Relaxed point defects in Sc2Rh6P (Fm-3m)

Each is one defect in a periodic cell, named by the atoms that it adds and removes. Nearby atoms may have rearranged, and its site needn't be the most stable one. Unless it was free, the lattice is the bulk crystal's, which may come from another functional.

One interstitial Ni atom (NiP8Rh48Sc16, net moment 2.7 μB), relaxed in r2SCAN with the lattice free:
73
Lattice="-8.1998 0.081 8.2167 0 -8.1356 8.1356 16.3997 16.2712 -16.2712" pbc="T T T"
Rh 12.276 12.235 -10.299
Sc 10.298 14.274 -10.154
Rh 12.276 10.072 -8.137
Rh 8.213 10.397 -8.075
Rh 10.13 12.285 -8.086
Rh 8.213 14.223 -8.065
Rh 12.323 8.154 -6.243
Sc 10.298 10.217 -6.098
Rh 8.213 12.306 -6.148
Rh 8.213 8.095 -6.033
Sc 6.176 14.331 -6.04
Rh 8.213 10.044 -4.306
Rh 12.323 5.993 -4.082
Rh 8.213 6.202 -4.14
Rh 6.317 8.147 -4.089
Rh 10.11 8.147 -4.089
P 4.13 8.181 -4.055
P 12.297 8.181 -4.055
Rh 6.027 12.296 -4.006
Rh 4.151 4.099 -2.164
Rh 8.213 7.93 -2.191
Sc 6.129 6.138 -2.018
Sc 2.098 6.171 -2.008
Sc 5.855 10.263 -1.973
Rh 4.076 8.21 -1.863
Rh 8.213 4.16 -1.839
Rh 4.151 1.936 -0.001
P 4.097 4.129 0.029
Rh 6.297 4.15 0.05
Rh 1.91 4.163 0.063
Rh 0.014 6.107 0.114
Rh 4.123 6.316 0.056
Rh 2.192 8.218 0.073
Rh 6.027 8.23 0.061
Rh 0.014 2.265 0.28
Rh 4.104 0.018 1.893
Sc 6.129 2.082 2.038
Rh 0.014 4.214 2.007
Rh 0.014 0.004 2.122
Sc 2.098 2.092 2.071
Sc 2.088 6.195 2.095
Rh 4.123 4.156 2.216
Rh 0.014 -1.913 4.039
Rh 0.014 1.913 4.049
Rh 4.104 -2.143 4.054
Rh -1.903 0.024 4.06
Rh 1.93 0.024 4.06
Rh -4.049 2.237 4.11
Rh 4.076 2.237 4.11
Rh -2.165 4.173 4.118
Rh 2.192 4.173 4.118
P 0.014 4.083 4.208
Rh 0.014 0.014 5.948
Sc -2.071 -1.964 6.128
Sc -5.828 2.127 6.163
Sc -2.006 2.127 6.163
Sc 2.033 2.127 6.163
Rh 0.014 -3.756 6.301
Rh -4.049 0.075 6.273
P 0.014 0.172 8.119
P -4.07 -4.007 8.164
Rh -1.883 -3.973 8.198
Rh -4.096 -1.819 8.191
Rh -6 0.094 8.196
Rh -2.165 0.082 8.208
Sc -2.071 -6.043 10.207
Sc -6.149 -1.94 10.231
Sc -2.061 -1.94 10.231
Rh -4.096 -3.98 10.352
Rh -6 -3.975 12.266
P -8.186 -4.062 12.353
Ni -8.186 -6.008 14.299
P -8.186 -7.954 16.244
